Relaxed structures: amorphous SiO2/HfO2 with an oxide layer of 75% Ba and 25% In

Each slab has the added oxide between SiO2 below and HfO2 above. Learned potentials melted, quenched and relaxed it. DFT then relaxed only its middle, for up to 12 steps.

A slab (Ba6Hf24In2O105Si24), relaxed in r2SCAN:
161
Lattice="10.5 0 0 0 10.5 0 0 0 30" pbc="T T F"
O 3.55 8.438 5.444
O 6.117 7.909 5.505
O 0.806 8.001 5.638
O 8.722 7.001 5.676
O 2.307 5.9 5.885
O 5.354 0.035 6.103
O 6.654 5.325 6.146
Si 2.321 7.546 6.066
Si 4.986 8.916 6.13
Si 7.18 6.887 6.236
O 6.625 2.439 6.507
Si 10.06 7.42 6.542
Si 6.469 0.862 7.028
O 7.717 10.283 6.971
O 0.992 3.598 7.079
Si 6.401 3.985 7.088
Si 1.484 5.181 7.133
O 0.138 6.085 7.303
O 9.618 8.591 7.594
O 4.889 4.062 7.658
O 7.299 7.582 7.721
O 2.421 7.739 7.681
O 4.834 8.659 7.736
Si 8.091 9.01 7.959
O 7.447 4.266 8.288
Si 1.266 2.675 8.414
O 2.571 5.163 8.359
O 0.709 1.144 8.526
Si 3.432 8.661 8.531
O 2.777 10.134 8.523
O 2.889 2.609 8.605
O 6.251 1.048 8.652
Si 3.678 4.028 8.725
O 8.005 9.761 9.416
Si 1.578 0.165 9.55
O 8.22 2.177 9.499
Si 7.904 3.736 9.743
Si 7.421 0.784 9.764
O 0.692 3.284 9.823
O 3.605 8.031 9.991
O 4.373 4.344 10.132
Ba 1.01 6.433 10.22
O 0.961 9.374 10.374
O 9.101 4.634 10.454
O 1.929 1.202 10.746
O 9.793 1.196 11.101
Si 0.563 2.103 11.091
O 6.934 4.04 11.057
O 6.67 0.771 11.194
O 4.368 2.205 11.598
Si 3.911 8.456 11.584
O 4.382 10.022 11.602
Si 4.077 3.809 11.653
O 2.541 4.414 11.726
Si 5.218 0.868 11.965
Si 8.262 4.573 11.958
O 4.924 7.386 12.14
Si 0.967 9.165 12.105
O 10.316 7.936 12.178
O 2.406 8.328 12.222
O 8.322 6.211 12.421
O 0.78 2.827 12.543
O 0.371 5.502 12.527
Si 1.404 4.277 12.902
O 4.743 4.424 12.967
O 8.667 3.649 13.132
Si 9.831 6.668 13.11
O 0.733 10.274 13.163
Ba 8.725 0.889 13.393
O 5.681 0.954 13.5
In 6.373 6.907 13.491
O 6.658 8.738 14.177
O 1.977 4.345 14.363
O 6.573 5.12 14.487
Si 5.093 4.432 14.595
O 9.783 6.723 14.658
Si 5.212 1.248 15.052
O 4.926 2.87 15.072
O 3.817 0.426 15.31
O 4.296 5.59 15.42
O 9.3 2.15 15.596
O 8.766 9.879 15.648
Ba 1.464 2.034 15.702
O 2.204 7.734 15.824
O 6.383 0.694 16.016
Ba 8.711 4.587 15.977
In 2.321 5.662 16.071
Hf 7.017 9.06 16.086
Hf 3.425 9.168 16.307
O 7.448 7.17 16.526
O 0.791 4.389 16.77
O 5.112 8.376 16.82
Hf 8.758 0.926 16.993
Ba 10.28 8.05 16.967
O 5.62 4.333 17.249
O 0.151 0.554 17.389
Hf 5.88 6.309 17.481
O 2.715 9.823 17.948
O 2.651 5.666 18.248
O 7.971 9.697 18.164
O 7.969 2.37 18.321
O 7.371 5.453 18.568
O 1.885 2.456 18.653
Hf 1.028 4.46 18.778
O 10.181 6.083 18.762
Hf 6.175 3.473 18.919
Hf 1.209 0.196 19.103
O 4.97 1.836 19.107
O 5.081 6.967 19.158
O 0.112 9.036 19.346
Ba 4.793 9.564 19.922
O 9.987 3.913 19.978
Hf 8.705 5.734 20.011
Hf 8.808 9.494 20.048
Hf 3.388 2.551 20.07
O 4.732 4.213 20.066
Hf 3.56 6.031 20.074
O 10.113 0.845 20.156
Hf 8.817 2.308 20.213
O 2.241 4.311 20.539
O 8.001 7.652 20.49
O 7.568 0.613 20.624
O 2.571 0.693 20.56
O 7.499 3.968 20.596
O 2.595 7.601 20.637
O 3.623 2.401 22.248
O 8.872 2.398 22.247
O 3.624 5.889 22.247
O 8.872 5.895 22.246
O 3.626 9.39 22.242
O 8.878 9.392 22.246
O 1.093 2.393 22.438
O 6.343 2.395 22.441
O 1.094 5.892 22.438
O 6.345 5.893 22.443
O 1.098 9.393 22.445
O 6.349 9.391 22.435
Hf 2.21 0.645 22.727
Hf 7.461 0.645 22.723
Hf 2.213 4.144 22.729
Hf 7.462 4.144 22.729
Hf 2.213 7.642 22.725
Hf 7.465 7.642 22.729
Hf 4.875 2.393 23.834
Hf 10.124 2.393 23.832
Hf 4.875 5.891 23.835
Hf 10.126 5.892 23.832
Hf 4.878 9.39 23.827
Hf 10.125 9.392 23.834
O 3.578 0.645 24.198
O 6.02 0.64 24.248
O 8.826 0.647 24.2
O 3.579 4.15 24.207
O 8.83 4.15 24.205
O 3.582 7.643 24.197
O 8.832 7.645 24.204
O 0.769 0.645 24.256
O 0.773 4.141 24.255
O 6.024 4.14 24.259
O 0.775 7.641 24.255
O 6.025 7.645 24.255

A slab (Ba6Hf24In2O105Si24), relaxed in r2SCAN:
161
Lattice="10.5 0 0 0 10.5 0 0 0 30" pbc="T T F"
O 10.174 3.996 5.447
O 0.719 6.55 5.515
O 10.313 9.225 5.607
O 7.575 3.194 5.749
O 9.475 1.37 5.838
O 2.319 4.42 5.825
O 6.128 1.006 5.925
O 4.923 3.544 6.099
Si 0.816 5 6.079
Si 9.132 2.937 6.155
Si 0.765 8.012 6.218
O 2.261 8.677 6.278
Si 6.217 2.586 6.426
O 4.152 6.164 6.367
Si 10.264 0.127 6.492
O 5.412 8.695 6.501
Si 3.755 4.588 6.598
O 3.888 0.28 6.678
O 1.303 0.606 6.708
Si 5.433 10.312 6.819
Si 2.505 10.096 7.08
Si 4.936 7.294 7.244
O 0.504 5.069 7.677
O 6.242 6.45 7.691
O 9.269 3.171 7.759
O 0.287 7.834 7.763
O 9.679 10.195 7.954
O 6.409 2.52 8.051
O 8.171 8.088 8.112
O 3.454 4.271 8.162
O 6.099 10.469 8.302
Si 9.75 4.507 8.544
O 4.032 7.667 8.548
Si 9.619 8.668 8.512
O 8.523 5.543 8.671
Si 7.463 6.754 8.684
O 2.544 9.824 8.673
Si 6.594 1.3 9.112
Si 3.19 8.601 9.533
Si 3.401 4.383 9.746
O 8.05 1.238 9.769
O 1.935 7.743 10.023
O 3.258 2.84 10.136
O 10.252 4.319 10.075
O 9.85 8.481 10.088
O 6.924 6.739 10.224
O 4.736 5.149 10.261
O 5.478 1.461 10.402
O 2.191 5.166 10.467
O 4.143 8.925 10.777
Si 0.676 8.027 10.945
O 0.048 1.065 11.023
Si 3.949 1.793 11.135
Si 8.895 1.078 11.221
Si 0.724 5 11.198
Si 5.915 5.802 11.154
O 2.761 0.69 11.377
O 0.238 6.581 11.558
Si 1.224 0.406 11.972
O 0.956 9.245 11.954
O 8.403 10.282 11.965
O 8.511 2.433 12.06
O 6.58 4.686 12.064
O 5.339 6.976 12.141
Si 4.444 8.385 12.297
In 6.505 2.596 12.44
O 4.411 2.564 12.48
Ba 8.096 8.012 12.515
O 0.919 4.273 12.587
O 5.46 9.523 12.874
O 3.205 7.948 13.174
Ba 3.316 5.242 13.384
O 1.149 0.818 13.5
O 6.512 1.307 14.065
Ba 10.102 2.766 14.249
Si 5.814 10.36 14.28
O 7.747 6.817 14.775
O 6.927 9.327 14.955
Ba 2.235 9.502 15.109
O 4.502 0.004 15.173
Si 6.796 7.836 15.613
O 5.254 7.348 15.703
O 3.439 4.743 15.812
O 9.91 4.594 16.027
Ba 4.242 2.229 16.42
In 8.347 5.684 16.546
O 1.883 1.079 16.626
O 6.403 4.783 16.803
Hf 4.432 6.003 16.97
O 7.515 7.739 17.085
O 2.847 7.089 17.646
Ba 1.342 4.432 17.78
Hf 1.386 0.877 18.479
O 10.486 2.318 18.516
O 4.282 4.594 18.586
O 0.283 9.574 18.588
O 5.561 2.462 18.663
O 0.316 6.572 18.658
O 5.592 6.588 18.703
Hf 6.532 4.385 18.773
O 5.617 9.751 18.823
O 8.077 9.973 18.773
O 8.174 5.67 18.919
Hf 1.653 8.073 19.023
Hf 6.928 8.165 19.008
O 2.769 2.158 19.146
O 2.775 9.896 19.095
O 7.899 2.901 19.233
Hf 6.861 1.013 19.397
Hf 4.108 3.021 20.209
Hf 9.636 6.296 20.206
Hf 9.61 2.566 20.267
Hf 4.264 6.092 20.309
Hf 4.301 9.546 20.318
Hf 9.518 9.75 20.254
O 3.112 7.751 20.392
O 8.387 7.971 20.356
O 10.39 4.433 20.633
O 0.381 0.891 20.697
O 5.745 4.528 20.727
O 3.004 4.604 20.703
O 5.325 0.946 20.768
O 8.3 0.934 20.785
O 0.396 8.033 20.76
O 5.642 8.002 20.773
O 4.425 2.726 22.407
O 9.676 2.728 22.412
O 4.416 6.212 22.41
O 9.666 6.212 22.412
O 4.423 9.716 22.409
O 9.675 9.716 22.41
O 1.699 2.718 22.602
O 6.95 2.721 22.605
O 1.693 6.214 22.607
O 6.942 6.22 22.611
O 1.7 9.713 22.599
O 6.946 9.717 22.606
Hf 0.586 0.965 22.892
Hf 5.835 0.971 22.894
Hf 0.576 4.465 22.898
Hf 5.829 4.469 22.897
Hf 0.581 7.963 22.895
Hf 5.829 7.967 22.898
Hf 3.167 2.717 23.99
Hf 8.418 2.72 23.995
Hf 3.162 6.213 23.994
Hf 8.413 6.218 23.998
Hf 3.166 9.713 23.99
Hf 8.416 9.717 23.992
O 2.018 0.963 24.417
O 4.457 0.969 24.358
O 7.269 0.969 24.42
O 9.709 0.97 24.359
O 2.012 4.464 24.424
O 4.453 4.466 24.368
O 7.262 4.469 24.426
O 9.703 4.469 24.373
O 2.014 7.966 24.422
O 4.454 7.965 24.365
O 7.264 7.972 24.427
O 9.706 7.965 24.363

A slab (Ba6Hf24In2O105Si24), relaxed in r2SCAN:
161
Lattice="10.5 0 0 0 10.5 0 0 0 29" pbc="T T F"
O 3.506 0.895 5.054
O 6.03 0.002 5.182
O 0.724 1.404 5.205
O 8.492 1.073 5.283
O 3.828 8.836 5.494
Si 4.524 10.298 5.718
Si 2.151 1.126 5.937
Si 7.138 0.727 6.127
Si 9.848 1.529 6.062
O 7.426 4.479 6.111
O 1.508 7.546 6.055
O 4.62 3.964 6.167
O 1.972 4.996 6.264
O 9.909 5.659 6.345
O 9.697 3.078 6.469
Si 2.565 8.672 6.538
O 6.497 2.115 6.698
Si 0.924 6.165 6.729
O 1.912 10.171 6.659
O 2.488 2.455 6.833
Si 6.124 3.7 6.77
Si 3.104 3.962 6.834
Si 8.919 4.444 6.817
O 7.571 10.186 7.311
O 4.598 0.019 7.356
O 9.974 0.565 7.375
O 3.237 8.404 8.012
Si 8.942 10.105 8.193
O 6.092 4.233 8.313
O 3.309 4.565 8.299
O 0.801 6.593 8.298
O 8.658 4.427 8.435
O 9.435 8.549 8.428
Si 4.135 9.627 8.641
O 5.5 8.934 9.121
Si 7.363 4.019 9.341
Si 10.375 7.51 9.265
O 8.783 0.367 9.616
O 7.582 2.478 9.729
Si 3.734 4.364 9.872
O 3.317 10.262 9.877
O 4.277 2.76 10.049
Ba 0.354 2.121 10.107
O 9.355 6.593 10.084
O 0.81 8.257 10.355
O 4.61 5.47 10.537
O 7.304 5.026 10.604
Si 6.109 8.925 10.598
Si 7.604 1.219 10.812
O 2.35 4.21 10.802
O 6.989 7.617 10.786
O 6.777 10.314 10.891
Si 8.053 6.402 10.97
O 9.851 3.863 11.322
Si 4.667 2.226 11.535
Si 3.566 9.911 11.467
O 4.799 8.854 11.609
O 6.241 2.027 11.717
Si 0.765 8.852 11.866
O 10.391 10.19 11.868
O 3.88 0.866 12.07
O 8.663 1.38 12.054
O 2.316 9.239 12.216
Si 2.651 4.174 12.439
O 8.346 6.504 12.549
O 4.077 3.296 12.623
Si 10.326 3.927 12.826
Ba 5.151 6.4 12.826
O 1.378 3.281 12.968
O 0.116 7.938 13.008
Si 9.438 0.32 13.102
O 0.122 5.474 13.299
O 2.897 5.491 13.271
Si 9.646 6.735 13.51
O 8.293 9.94 13.809
O 9.368 3.337 13.952
O 0.023 0.839 14.164
Ba 6.785 2.935 14.191
O 6.491 5.433 14.821
O 9.178 6.82 15.034
O 5.341 9.933 15.196
Ba 3.158 0.905 15.265
Ba 1.553 5.388 15.648
In 7.253 10.336 15.602
In 10.06 2.255 15.652
O 4.87 2.739 15.875
Hf 7.856 5.665 16.112
O 8.088 1.594 16.195
O 1.54 2.705 16.191
O 8.823 4.004 16.451
O 2.443 7.429 16.696
Ba 4.848 8.232 17.032
O 7.233 6.969 17.507
Hf 4.908 3.25 17.704
O 6.669 4.462 17.733
O 7.215 9.666 17.689
O 2.813 9.854 17.698
O 3.244 4.528 17.795
O 10.201 7.085 17.838
O 10.168 2.015 17.945
O 0.348 4.583 17.875
O 10.208 9.627 17.888
Hf 8.214 2.879 18.125
Hf 1.398 8.334 18.057
Hf 1.564 3.013 18.233
O 3.503 1.946 18.329
Hf 8.631 8.246 18.334
O 6.343 1.91 18.403
O 5.004 6.765 19.254
Hf 6.832 0.245 19.407
Hf 3.106 0.293 19.415
Hf 10.233 0.486 19.414
Hf 6.732 5.697 19.405
Hf 10.384 5.67 19.395
O 1.712 6.829 19.432
Hf 3.363 5.613 19.499
O 1.438 1.529 19.672
O 8.466 1.475 19.651
O 8.537 4.244 19.691
O 8.486 6.795 19.744
O 4.99 9.931 19.772
O 5.045 4.26 19.881
O 1.489 9.493 19.901
O 8.51 9.488 19.939
O 1.614 4.277 19.971
O 3.267 5.427 21.547
O 6.772 5.426 21.543
O 10.282 5.426 21.547
O 3.276 0.175 21.555
O 6.779 0.176 21.556
O 10.28 0.177 21.551
O 3.279 2.899 21.747
O 6.783 2.901 21.745
O 10.281 2.9 21.749
O 3.274 8.15 21.748
O 6.776 8.15 21.739
O 10.275 8.151 21.742
Hf 1.529 4.017 22.035
Hf 5.029 4.016 22.029
Hf 8.532 4.015 22.032
Hf 1.525 9.268 22.035
Hf 5.026 9.267 22.039
Hf 8.527 9.268 22.035
Hf 3.28 1.43 23.138
Hf 6.781 1.433 23.138
Hf 10.281 1.429 23.139
Hf 3.272 6.678 23.132
Hf 6.774 6.68 23.128
Hf 10.275 6.682 23.132
O 1.528 0.137 23.51
O 5.029 0.138 23.512
O 8.534 0.137 23.508
O 1.526 5.388 23.509
O 5.022 5.387 23.498
O 8.525 5.389 23.499
O 1.532 2.579 23.566
O 5.033 2.58 23.558
O 8.53 2.58 23.565
O 1.521 7.83 23.562
O 5.027 7.827 23.56
O 8.522 7.83 23.559

A slab (Ba6Hf24In2O105Si24), relaxed in r2SCAN:
161
Lattice="10.5 0 0 0 10.5 0 0 0 29" pbc="T T F"
O 4.682 3.587 5.032
O 3.889 1.062 5.116
O 7.399 4.626 5.144
O 5.248 6.187 5.11
O 4.439 8.883 5.206
O 0.279 1.008 5.549
O 2.062 2.992 5.469
Si 5.783 4.693 5.527
O 9.86 3.636 5.72
Si 3.622 2.554 5.755
O 8.658 9.953 5.805
O 9.553 6.292 5.878
Si 5.192 7.603 5.904
Si 4.602 10.347 5.914
Si 0.587 2.57 6.041
Si 8.778 4.847 6.045
O 6.201 0.14 6.081
O 6.732 8.081 6.181
O 0.325 8.695 6.316
Si 10.162 10.208 6.346
Si 7.301 9.563 6.584
Si 10.303 7.266 6.97
O 5.727 4.439 7.12
O 4.367 7.405 7.275
O 3.867 2.398 7.375
O 4.069 10.345 7.459
O 8.222 4.952 7.591
O 1.017 6.368 7.586
O 0.714 2.523 7.657
O 10.142 0.188 7.9
O 9.318 7.638 8.214
O 7.586 9.566 8.186
Si 6.739 4.906 8.278
Si 4.22 1.172 8.401
Si 10.347 1.604 8.668
Si 4.479 6.776 8.748
O 8.954 2.349 8.929
O 3.221 5.729 9.003
O 5.945 6.145 8.999
Si 1.613 6.15 9.071
O 5.633 1.3 9.162
Si 8.559 8.76 9.249
O 3.109 1.245 9.512
O 6.941 3.941 9.573
O 1.591 7.623 9.745
O 4.231 7.998 9.805
O 0.649 1.331 10.024
O 0.769 5.19 10.065
O 9.645 9.477 10.119
Si 8.165 3.009 10.163
O 7.472 8.244 10.466
Si 2.061 0.814 10.597
Si 2.828 8.228 10.594
Si 5.9 1.337 10.805
O 2.313 9.732 10.877
O 7.465 1.852 11.034
O 9.141 3.971 11.012
O 5.846 10.273 11.281
Si 10.486 4.754 11.445
O 4.957 2.348 11.556
Si 6.832 9.065 11.753
Ba 5.022 4.703 11.91
O 2.221 1.506 12.026
O 2.865 7.42 11.985
Ba 10.465 8.544 12.153
O 1.012 3.821 12.289
O 10.124 1.57 12.495
O 10.103 5.952 12.463
O 5.975 8.047 12.731
O 7.986 9.754 12.707
Si 1.025 2.281 12.793
In 4.032 8.232 13.448
Hf 8.945 0.665 13.805
O 6.623 4.62 13.777
O 3.389 10.005 14
O 0.19 10.239 14.306
O 1.479 2.208 14.351
O 8.648 2.429 14.638
In 9.983 5.979 14.564
O 9.379 7.874 14.802
Hf 2.083 0.396 15.081
O 3.755 6.982 15.065
Hf 7.238 3.668 15.246
O 1.327 5.763 15.489
Ba 6.801 7.8 15.517
O 6.307 1.587 15.575
O 8.4 10.245 15.662
O 8.7 4.964 15.885
O 1.621 8.405 15.862
Si 2.376 6.952 15.955
O 3.561 1.406 16.209
Hf 10.176 9.173 16.21
O 5.248 3.698 16.338
Si 4.995 2.072 16.455
Ba 0.555 3.294 16.513
O 0.966 0.282 16.761
Hf 7.458 0.668 17.188
O 6.073 6.306 17.448
O 2.832 6.658 17.519
O 9.553 7.886 17.642
O 6.411 9.537 17.71
O 8.533 2.353 17.816
O 2.878 3.988 17.788
O 5.599 1.592 17.913
Hf 4.77 4.981 18.002
O 9.158 10.389 18.21
Ba 8.322 5.62 18.439
Ba 2.573 0.066 18.816
O 6.166 3.989 19.017
O 0.621 2.684 19.143
Hf 9.48 1.551 19.442
Hf 2.466 6.954 19.487
O 4.139 8.08 19.502
O 0.977 8.196 19.487
Hf 9.594 8.847 19.468
Hf 2.26 3.749 19.618
Hf 5.875 8.945 19.551
O 7.742 8.035 19.826
Hf 5.699 2.189 19.864
O 3.851 5.365 19.928
O 4.822 0.15 20.038
O 3.801 2.495 19.974
O 1.057 5.433 20.007
O 0.279 0.136 20.093
O 7.563 0.961 20.079
O 2.423 4.036 21.705
O 5.922 4.036 21.704
O 9.417 4.038 21.707
O 2.432 9.286 21.701
O 5.934 9.286 21.706
O 9.428 9.288 21.702
O 2.425 1.315 21.895
O 5.926 1.314 21.902
O 9.425 1.318 21.899
O 2.426 6.565 21.899
O 5.928 6.565 21.901
O 9.427 6.565 21.9
Hf 0.675 0.203 22.181
Hf 4.176 0.201 22.185
Hf 7.676 0.201 22.188
Hf 0.675 5.452 22.188
Hf 4.176 5.452 22.186
Hf 7.675 5.45 22.189
Hf 2.423 2.787 23.288
Hf 5.922 2.789 23.29
Hf 9.422 2.788 23.292
Hf 2.429 8.039 23.287
Hf 5.931 8.039 23.291
Hf 9.429 8.039 23.289
O 0.675 1.64 23.712
O 4.17 1.644 23.711
O 7.674 1.641 23.716
O 0.668 4.083 23.662
O 4.171 4.086 23.663
O 7.666 4.083 23.666
O 0.68 6.893 23.715
O 4.178 6.895 23.711
O 7.68 6.891 23.716
O 0.678 9.335 23.654
O 4.181 9.337 23.662
O 7.682 9.335 23.664

A slab (Ba6Hf24In2O105Si24), relaxed in r2SCAN:
161
Lattice="10.5 0 0 0 10.5 0 0 0 30" pbc="T T F"
O 6.951 3.549 5.484
O 6.337 0.711 5.554
O 8.089 6.135 5.81
O 4.456 2.57 5.855
O 9.718 8.455 5.867
Si 6.037 2.273 5.996
O 7.079 8.586 6.036
O 1.895 8.942 6.018
O 0.237 0.528 6.161
Si 8.378 7.651 6.402
O 2.039 2.406 6.491
Si 7.242 4.876 6.457
O 3.613 6.975 6.546
Si 0.393 9.435 6.46
O 4.548 9.423 6.526
Si 6.135 9.835 6.476
O 5.799 5.492 6.85
Si 3.227 8.515 6.873
O 9.952 2.892 6.982
Si 0.662 1.818 7.067
Si 3.451 2.865 7.111
O 3.433 4.455 7.393
Si 4.321 5.8 7.416
O 6.229 2.314 7.593
O 8.01 4.345 7.801
O 8.595 7.397 7.989
O 6.647 10.227 7.973
O 0.296 9.447 8.073
Si 8.977 3.139 8.265
O 2.76 8.645 8.447
O 3.767 2.085 8.528
Si 6.831 1.205 8.594
O 0.946 1.65 8.678
O 8.358 1.677 8.696
O 4.397 6.359 8.913
Si 1.286 8.733 9.135
O 0.512 7.299 9.312
Si 9.351 7.316 9.428
O 9.835 3.401 9.639
O 5.92 1.41 9.911
Si 4.472 2.295 10.008
Si 0.639 2.477 10.025
O 4.728 3.918 10.186
Si 4.545 5.562 10.33
O 8.84 8.598 10.308
O 1.749 3.587 10.393
O 9.071 6.018 10.356
O 1.401 9.537 10.524
O 3.008 5.865 10.927
O 3.671 1.521 11.114
O 5.639 6.221 11.219
O 0.516 1.459 11.297
Ba 4.232 9.635 11.252
Si 2.028 4.719 11.491
Si 0.851 10.415 11.841
Si 9.573 5.87 11.915
Si 8.838 8.747 11.937
O 0.663 5.423 12.012
O 9.817 9.992 12.296
O 7.354 8.938 12.518
O 9.544 7.402 12.556
O 2.859 4.186 12.774
O 8.69 4.923 12.807
O 6.696 2.412 12.888
O 1.895 10.095 12.99
Ba 6.103 4.898 13.249
O 5.034 7.961 13.504
O 5.514 10.495 13.467
Ba 9.38 2.65 13.747
Si 5.755 1.581 13.844
Si 6.22 9 13.756
O 4.255 2.252 14.098
Ba 2.62 7.005 14.056
Si 3.002 3.339 14.181
O 1.649 2.612 14.555
O 3.595 4.563 15.121
O 7.037 8.929 15.147
O 6.463 1.488 15.324
O 7.553 4.282 15.453
O 0.693 6.09 15.589
Ba 2.373 0.476 15.775
Ba 8.548 6.607 15.82
O 9.058 1.902 16.236
O 4.407 9.438 16.325
Hf 7.261 2.842 16.698
In 6.28 10.248 16.67
O 2.176 7.843 16.767
Si 1.164 6.554 17.04
In 3.921 4.409 17.168
O 4.926 6.373 17.348
O 2.879 2.632 17.605
Hf 3.974 8.125 17.708
O 5.894 1.512 17.774
O 8.107 9.991 17.766
O 0.598 10.199 17.82
Hf 9.578 0.953 17.875
O 5.954 4.013 17.883
O 2.192 5.631 17.973
O 10.35 6.75 17.978
O 7.674 6.164 18.271
O 8.082 2.505 18.695
O 0.295 2.417 18.85
O 5.675 9.268 18.76
O 2.983 9.413 19.052
Hf 5.898 5.806 19.223
Hf 2.306 2.498 19.452
Hf 5.838 2.574 19.482
O 4.159 4.407 19.532
Hf 9.079 6.503 19.567
O 4.302 7.115 19.685
Hf 0.84 9.506 19.703
Hf 7.789 9.542 19.693
O 9.541 8.474 19.79
O 9.336 0.488 19.928
O 4.108 1.482 19.876
Hf 2.703 5.925 19.948
O 9.526 4.677 20.127
Hf 4.512 10.065 20.127
Hf 9.386 2.793 20.21
O 7.165 7.597 20.337
O 1.637 0.744 20.413
O 6.586 0.662 20.391
O 1.735 4.19 20.419
O 6.75 4.247 20.378
O 1.589 7.622 20.351
O 0.202 2.512 21.994
O 5.451 2.513 22.001
O 0.202 6.013 21.995
O 5.451 6.012 22.001
O 0.203 9.512 21.996
O 5.452 9.512 22
O 2.729 2.507 22.196
O 7.977 2.508 22.196
O 2.729 6.008 22.194
O 7.978 6.008 22.195
O 2.731 9.508 22.192
O 7.98 9.507 22.196
Hf 1.617 0.757 22.48
Hf 6.867 0.756 22.485
Hf 1.617 4.258 22.479
Hf 6.866 4.258 22.485
Hf 1.617 7.758 22.478
Hf 6.866 7.758 22.485
Hf 4.202 2.506 23.585
Hf 9.454 2.507 23.58
Hf 4.201 6.007 23.585
Hf 9.454 6.007 23.581
Hf 4.202 9.506 23.584
Hf 9.454 9.506 23.582
O 0.249 0.761 23.952
O 3.057 0.757 24.007
O 5.498 0.759 23.957
O 8.309 0.757 24.008
O 0.249 4.259 23.951
O 3.057 4.258 24.007
O 5.498 4.259 23.959
O 8.309 4.258 24.007
O 0.25 7.76 23.953
O 3.056 7.757 24.006
O 5.497 7.76 23.959
O 8.309 7.757 24.009

A slab (Ba6Hf24In2O105Si24), relaxed in r2SCAN:
161
Lattice="10.5 0 0 0 10.5 0 0 0 30" pbc="T T F"
O 7.549 8.555 5.438
O 9.002 6.321 5.619
O 10.416 8.448 5.575
O 5.518 10.246 5.782
O 6.22 2.295 5.969
Si 8.935 7.883 5.979
O 3.552 1.296 6.079
O 8.865 1.651 6.162
O 2.024 6.709 6.232
O 2.268 9.375 6.191
O 0.997 1.225 6.308
O 8.237 4.099 6.429
O 0.493 4.634 6.378
Si 5.123 1.172 6.46
Si 1.264 8.144 6.478
Si 6.49 9.203 6.517
Si 9.44 5.14 6.647
Si 2.34 0.419 6.713
Si 7.66 2.62 6.681
Si 10.136 1.412 7.133
Si 1.809 5.321 7.098
O 3.163 4.462 7.4
O 5.609 8.139 7.372
O 8.773 8.165 7.587
O 7.305 10.165 7.565
O 9.89 0.076 8.011
O 0.75 8.021 8.027
O 5.156 1.197 8.097
O 9.471 5.821 8.125
O 10.246 2.674 8.161
O 2.434 0.303 8.323
O 7.465 2.416 8.286
Si 8.641 9.618 8.289
O 1.423 5.681 8.651
O 5.323 3.706 8.798
Si 4.047 4.688 8.792
O 4.529 6.225 8.804
Si 0.167 6.698 8.824
Si 5.025 7.752 8.848
Si 6.013 2.256 8.994
O 3.753 8.69 9.265
Si 3.03 10.096 9.646
Si 10.218 2.787 9.874
O 6.237 7.813 9.906
O 8.307 9.495 9.863
O 3.354 4.437 10.223
O 1.286 2.921 10.348
O 10.182 7.097 10.289
O 9.272 3.941 10.394
O 6.22 1.803 10.507
O 3.963 0.547 10.572
O 1.765 9.707 10.569
O 9.759 1.43 10.778
Si 7.146 8.83 10.768
Si 2.176 3.95 11.223
Si 5.32 0.766 11.457
O 6.1 9.836 11.466
O 1.164 5.242 11.563
Si 0.298 6.578 11.666
O 7.894 8.022 11.922
Si 1.486 9.299 12.086
Ba 7.682 3.401 12.155
O 1.333 7.686 12.218
Si 9.786 0.9 12.321
O 0.098 9.99 12.533
O 2.748 3.575 12.665
O 8.25 0.574 12.788
O 5.282 1.463 12.862
O 9.687 6.376 12.855
O 7.119 5.769 13.149
Si 8.157 6.972 13.122
O 2.701 9.671 13.087
O 10.318 2.001 13.394
Ba 1.468 5.221 14.243
Ba 5.087 6.877 14.321
O 8.006 7.881 14.484
In 7.903 9.985 14.464
Si 2.685 9.315 14.715
Ba 3.795 2.043 14.753
O 2.168 7.814 14.982
O 4.276 9.45 15.123
In 0.206 1.409 15.393
O 1.783 10.465 15.417
O 1.48 3.024 15.795
O 5.697 5.04 15.889
O 6.667 0.12 15.986
O 9.352 10.25 15.957
O 10.488 5.391 16.37
Ba 0.124 8.067 16.603
O 2.993 5.023 16.708
O 9.359 2.243 16.776
Ba 8.104 4.469 17.021
Hf 5.146 9.696 17.001
O 4.005 0.778 17.236
O 4.335 7.683 17.246
Hf 1.297 4.282 17.333
Hf 4.791 5.501 17.518
Hf 8.277 0.756 17.614
O 6.662 6.242 18.277
O 7.222 2.28 18.397
O 6.76 9.864 18.372
O 1.604 6.452 18.476
O 1.897 2.568 18.61
O 1.74 9.579 18.635
O 5.056 4.037 18.868
Hf 3.076 7.827 18.936
Hf 3.028 0.817 18.965
O 9.607 0.235 19.08
O 10.303 4.409 19.186
O 4.263 9.484 19.2
O 4.299 6.512 19.707
O 9.928 7.829 19.762
Hf 6.105 2.754 19.968
O 4.618 1.302 20.057
Hf 0.54 6.231 20.134
Hf 0.34 9.603 20.116
Hf 0.757 2.927 20.2
Hf 6.204 6.237 20.152
Hf 6.005 9.929 20.216
O 1.585 0.946 20.628
O 7.121 0.981 20.747
O 1.785 4.487 20.746
O 7.076 4.463 20.703
O 1.869 7.897 20.689
O 6.84 8.077 20.685
O 0.565 2.743 22.328
O 5.813 2.739 22.338
O 0.565 6.235 22.328
O 5.814 6.236 22.337
O 0.568 9.735 22.328
O 5.818 9.736 22.336
O 3.092 2.731 22.53
O 8.339 2.735 22.533
O 3.093 6.231 22.532
O 8.341 6.234 22.534
O 3.095 9.731 22.527
O 8.342 9.734 22.529
Hf 1.983 0.98 22.812
Hf 7.23 0.983 22.822
Hf 1.979 4.481 22.815
Hf 7.228 4.485 22.823
Hf 1.982 7.98 22.813
Hf 7.231 7.984 22.821
Hf 4.563 2.73 23.922
Hf 9.817 2.734 23.916
Hf 4.564 6.23 23.922
Hf 9.818 6.232 23.917
Hf 4.565 9.73 23.919
Hf 9.819 9.732 23.913
O 0.612 0.986 24.282
O 3.418 0.979 24.343
O 5.861 0.984 24.293
O 8.673 0.983 24.343
O 0.611 4.486 24.289
O 3.417 4.479 24.345
O 5.858 4.485 24.296
O 8.671 4.484 24.346
O 0.613 7.982 24.284
O 3.418 7.982 24.343
O 5.86 7.983 24.293
O 8.672 7.985 24.344
